Relaxed structures from a DFT study of a free-standing (100) film of 6 cation layers cut from antipolar orthorhombic (Pbca) HfO2; indexed on a 10.0 × 5.2 × 5.0 Å cell, in-plane lattice relaxed, with areas as cut, bare

They can include metastable forms, forms that only their symmetry keeps from distorting, and reference structures, such as a clean host or a free molecule. Many lattices were held, and may come from another functional. Learned potentials proposed many of the starting structures, and made any amorphous part.

A film (12 Hf and 24 O atoms), relaxed in r2SCAN+rVV10 with the lattice free:
36
Lattice="5.096 -0.0003 0 -0.0003 5.189 0 0 0 28.1" pbc="T T F"
O 2.096 3.402 6.982
O 4.644 4.378 6.982
Hf 3.744 2.933 7.974
Hf 1.196 4.846 7.974
O 2.52 1.192 8.779
O 5.068 1.398 8.78
O 0.036 3.871 9.398
O 2.584 3.908 9.398
Hf 3.838 0.229 10.215
Hf 1.29 2.362 10.216
O 0.636 0.651 11.159
O 3.183 1.939 11.16
O 0.661 3.231 11.971
O 3.209 4.548 11.971
Hf 3.853 2.788 12.905
Hf 1.305 4.991 12.905
O 5.09 1.233 13.813
O 2.542 1.357 13.814
O 2.559 3.828 14.286
O 0.011 3.951 14.287
Hf 3.796 0.194 15.195
Hf 1.248 2.396 15.195
O 1.893 0.637 16.129
O 4.441 1.954 16.129
O 1.919 3.246 16.94
O 4.466 4.534 16.941
Hf 3.812 2.823 17.884
Hf 1.264 4.956 17.885
O 2.517 1.277 18.702
O 5.066 1.313 18.702
O 0.034 3.787 19.32
O 2.582 3.993 19.32
Hf 3.905 0.339 20.126
Hf 1.358 2.252 20.126
O 0.458 0.807 21.118
O 3.006 1.783 21.118
